Relaxed structures from a DFT study of interstitial B at the Σ3 (112)[1-10] symmetric tilt grain boundary in CsCl-type NiAl

They can include metastable forms and reference structures, such as a clean host or a free molecule. Learned potentials proposed many of the starting structures, and made any amorphous part.

A bicrystal and its third vector (Al88BNi88), relaxed in r2SCAN:
177
Lattice="8.0999 4.9602 0 -8.0999 4.9602 0 0 0 26.0251" pbc="T T T"
Al -1.012 0.852 0
Ni -5.063 3.341 0
Ni -1.013 3.338 0
Ni 3.036 3.34 0
Al -5.063 5.815 0
Al -1.013 5.813 0
Al 3.036 5.816 0
Ni -1.012 8.3 0
Al -3.039 2.499 1.307
Al 1.012 2.5 1.306
Ni -7.087 4.947 1.262
Ni -3.038 4.945 1.261
Ni 1.012 4.948 1.262
Ni 5.061 4.946 1.26
Al -3.039 7.459 1.304
Al 1.013 7.461 1.306
Ni -1.013 1.662 2.353
Al -5.062 4.157 2.388
Al -1.013 4.152 2.385
Al 3.037 4.156 2.385
Ni -5.064 6.626 2.353
Ni -1.014 6.621 2.351
Ni 3.036 6.626 2.357
Al -1.012 9.113 2.383
Al 1.015 0.845 3.564
Ni -3.039 3.338 3.587
Ni 1.013 3.342 3.585
Ni 5.062 3.34 3.579
Al -3.038 5.802 3.561
Al 1.011 5.805 3.563
Al 5.062 5.803 3.561
Ni 1.013 8.304 3.585
Al -1.012 2.496 4.725
Al 3.037 2.503 4.73
Ni -5.061 4.992 4.745
Ni -1.012 4.977 4.74
Ni 3.036 4.992 4.737
Ni 7.091 4.982 4.73
Al -1.013 7.456 4.718
Al 3.035 7.466 4.734
Ni 1.012 1.683 5.892
Al -3.042 4.151 5.916
Al 1.016 4.155 5.916
Al 5.062 4.152 5.904
Ni -3.04 6.637 5.885
Ni 1.009 6.645 5.889
Ni 5.062 6.64 5.886
Al 1.014 9.118 5.921
Al -1.009 0.825 7.063
Ni -5.068 3.309 7.113
Ni -1.009 3.301 7.084
Ni 3.038 3.31 7.1
Al -5.065 5.795 7.081
Al -1.013 5.782 7.066
Al 3.034 5.797 7.071
Ni -1.017 8.242 7.071
Ni -3.037 4.955 8.247
Ni 5.059 4.96 8.223
Al -3.037 7.436 8.243
Al -3.035 2.484 8.253
Al 1.015 2.485 8.269
Ni -7.086 4.969 8.267
Ni 1.015 4.961 8.25
Al 1.008 7.447 8.261
Ni -1.012 1.625 9.394
Al -1.003 4.126 9.413
Al -5.07 4.151 9.438
Al 3.04 4.152 9.421
Ni -5.042 6.623 9.424
Ni -1.013 6.573 9.399
Ni 3.028 6.621 9.408
Al -1.012 9.068 9.365
Al 0.985 0.834 10.648
Ni -3.04 3.315 10.628
Ni 1.041 3.334 10.644
Ni 5.067 3.298 10.596
Al -3.036 5.769 10.606
Al 1.016 5.797 10.61
Al 5.031 5.795 10.563
Ni 1.004 8.287 10.65
Al -1 2.543 11.646
Ni 6.912 4.817 11.643
Al 3.093 2.505 11.685
Ni -5.068 4.995 11.75
Ni -1.008 4.979 11.733
Ni 3.041 5.029 11.74
Al -1.02 7.381 11.689
Al 3.048 7.454 11.699
B -0.521 0.962 13.012
Ni 1.245 1.777 13.012
Al -3.033 4.091 13.012
Al 4.998 4.057 13.012
Al 1.033 4.189 13.012
Ni -3.023 6.548 13.012
Ni 5.19 6.529 13.012
Ni 1.028 6.642 13.012
Al 0.988 9.122 13.012
Al 3.093 2.505 14.339
Ni -5.068 4.995 14.275
Ni -1.008 4.98 14.292
Ni 3.041 5.029 14.285
Al -1.02 7.381 14.335
Al 3.048 7.455 14.325
Al -1 2.543 14.378
Ni 6.912 4.817 14.382
Al 0.985 0.834 15.377
Ni -3.04 3.315 15.396
Ni 1.041 3.334 15.381
Ni 5.067 3.298 15.429
Al -3.036 5.769 15.419
Al 1.016 5.797 15.415
Ni 1.004 8.287 15.374
Al 5.031 5.795 15.461
Ni -1.012 1.625 16.63
Al -1.003 4.126 16.611
Al -5.07 4.151 16.586
Al 3.039 4.152 16.603
Ni -5.043 6.623 16.6
Ni -1.013 6.573 16.626
Ni 3.028 6.621 16.616
Al -1.012 9.068 16.659
Al -3.035 2.485 17.771
Al 1.015 2.485 17.755
Ni -7.086 4.969 17.758
Ni -3.037 4.955 17.777
Ni 1.015 4.961 17.774
Ni 5.059 4.96 17.802
Al -3.037 7.436 17.782
Al 1.008 7.447 17.763
Ni -5.068 3.309 18.911
Ni -1.009 3.301 18.941
Ni 3.038 3.31 18.925
Al -5.065 5.795 18.943
Al -1.009 0.825 18.961
Al -1.013 5.782 18.959
Al 3.034 5.797 18.953
Ni -1.017 8.242 18.954
Ni 1.012 1.683 20.133
Al -3.042 4.152 20.109
Al 1.016 4.155 20.109
Al 5.061 4.152 20.12
Ni -3.04 6.637 20.139
Ni 1.009 6.645 20.135
Ni 5.062 6.64 20.138
Al 1.014 9.118 20.103
Al -1.012 2.496 21.299
Al 3.037 2.503 21.294
Ni -5.061 4.992 21.279
Ni -1.012 4.977 21.285
Ni 3.036 4.992 21.287
Ni 7.091 4.982 21.295
Al -1.013 7.456 21.306
Al 3.035 7.466 21.291
Ni -3.039 3.338 22.437
Ni 1.013 3.342 22.439
Ni 5.062 3.34 22.445
Ni 1.013 8.304 22.44
Al 1.015 0.845 22.46
Al -3.038 5.802 22.463
Al 1.011 5.805 22.461
Al 5.062 5.803 22.463
Al -5.062 4.157 23.636
Al -1.013 4.153 23.639
Al 3.037 4.156 23.639
Al -1.012 9.113 23.642
Ni -1.013 1.662 23.671
Ni -5.064 6.626 23.671
Ni -1.014 6.621 23.674
Ni 3.036 6.626 23.668
Al -3.039 2.499 24.718
Al 1.012 2.5 24.718
Al -3.039 7.459 24.72
Al 1.013 7.461 24.718
Ni -7.087 4.947 24.763
Ni -3.038 4.945 24.764
Ni 1.012 4.948 24.762
Ni 5.061 4.946 24.764

A bicrystal and its third vector (Al44BNi44), relaxed in r2SCAN:
89
Lattice="4.05 4.9602 0.0001 -4.05 4.9602 0 0.0001 0.0003 26.0853" pbc="T T T"
Ni -1.016 3.323 0.001
Al -1.016 5.799 0.001
Al 3.033 5.798 0.001
Ni -1.016 8.286 0.001
Al 1.01 2.486 1.308
Ni -3.041 4.933 1.262
Ni 1.008 4.935 1.263
Al 1.008 7.447 1.309
Ni -1.017 1.65 2.354
Al -1.016 4.14 2.389
Al 3.034 4.14 2.388
Ni -1.016 6.61 2.355
Ni 1.01 3.326 3.584
Al -3.039 5.789 3.564
Al 1.008 5.79 3.566
Ni 1.009 8.285 3.589
Al -1.016 2.488 4.727
Ni -1.015 4.968 4.744
Ni 3.038 4.978 4.736
Al -1.017 7.447 4.726
Ni 1.006 1.667 5.893
Al -3.043 4.146 5.92
Al 1.012 4.143 5.91
Ni 1.008 6.632 5.896
Ni -1.019 3.302 7.083
Al -1.018 5.784 7.07
Al 3.036 5.787 7.071
Ni -1.017 8.247 7.084
Ni 1.009 4.964 8.229
Al 1.007 2.484 8.253
Ni -3.039 4.967 8.262
Al 1.013 7.444 8.261
Ni -0.993 1.653 9.41
Al -1.011 4.138 9.417
Al 3.038 4.119 9.376
Ni -1.028 6.584 9.41
Ni 1.029 3.304 10.621
Al 0.989 5.793 10.571
Ni 1.019 8.296 10.641
Al -3.072 5.785 10.656
Al -1.002 2.548 11.66
Ni 2.876 4.831 11.663
Ni -1.025 4.991 11.748
Al -0.936 7.402 11.7
B -0.524 0.976 13.044
Ni 1.257 1.753 13.044
Al -3.042 4.149 13.044
Al 0.936 4.123 13.044
Ni 1.193 6.554 13.044
Ni -1.025 4.991 14.341
Al -1.002 2.547 14.428
Ni 2.876 4.831 14.425
Al -0.935 7.402 14.388
Al -3.071 5.784 15.432
Ni 1.019 8.295 15.447
Ni 1.03 3.304 15.467
Al 0.99 5.793 15.517
Ni -0.993 1.653 16.678
Al -1.011 4.138 16.671
Al 3.038 4.119 16.712
Ni -1.028 6.584 16.678
Al 1.007 2.483 17.835
Ni -3.039 4.966 17.826
Al 1.013 7.444 17.827
Ni 1.009 4.964 17.859
Ni -1.019 3.302 19.005
Al -1.018 5.784 19.018
Al 3.036 5.786 19.017
Ni -1.017 8.247 19.005
Ni 1.006 1.667 20.196
Al -3.043 4.145 20.168
Al 1.013 4.143 20.178
Ni 1.008 6.632 20.192
Ni -1.015 4.968 21.344
Al -1.016 2.487 21.361
Ni 3.038 4.977 21.352
Al -1.017 7.446 21.362
Ni 1.01 3.326 22.504
Al -3.039 5.789 22.524
Al 1.008 5.789 22.522
Ni 1.009 8.285 22.499
Ni -1.016 1.649 23.734
Al -1.016 4.14 23.699
Al 3.034 4.14 23.7
Ni -1.016 6.61 23.733
Al 1.01 2.486 24.78
Ni -3.041 4.933 24.826
Ni 1.008 4.935 24.825
Al 1.008 7.446 24.779

A bicrystal and its third vector (Al22BNi22), relaxed in r2SCAN:
45
Lattice="4.05 0 -0.0001 0 4.9602 0.0003 -0.0005 0.0015 26.2157" pbc="T T T"
Al 3.029 0.842 0
Ni 3.028 3.328 0
Al 1.004 2.491 1.308
Ni 1.005 4.94 1.259
Ni 3.027 1.655 2.354
Al 3.029 4.145 2.386
Al 1.004 0.833 3.564
Ni 1.003 3.329 3.585
Ni 3.032 0.012 4.741
Al 3.027 2.488 4.725
Ni 1.001 1.666 5.899
Al 1.003 4.143 5.914
Al 3.026 0.827 7.068
Ni 3.024 3.297 7.079
Ni 1 0.011 8.246
Al 1.005 2.487 8.26
Ni 3.042 1.639 9.404
Al 3.03 4.131 9.384
Al 0.964 0.835 10.628
Ni 1.023 3.344 10.63
Al 3.087 2.51 11.643
Ni 2.894 4.864 11.712
B 3.613 1.022 13.108
Ni 1.447 1.619 13.107
Al 0.948 4.103 13.108
Ni 2.894 4.866 14.505
Al 3.086 2.512 14.573
Al 0.963 0.837 15.587
Ni 1.022 3.346 15.587
Ni 3.041 1.641 16.812
Al 3.029 4.133 16.832
Ni 0.999 0.013 17.969
Al 1.004 2.489 17.956
Al 3.025 0.829 19.147
Ni 3.023 3.299 19.137
Ni 1 1.668 20.317
Al 1.002 4.146 20.302
Ni 3.031 0.014 21.475
Al 3.026 2.49 21.491
Ni 1.002 3.331 22.631
Al 1.003 0.835 22.652
Al 3.028 4.147 23.829
Ni 3.026 1.657 23.862
Al 1.003 2.493 24.908
Ni 1.004 4.942 24.957
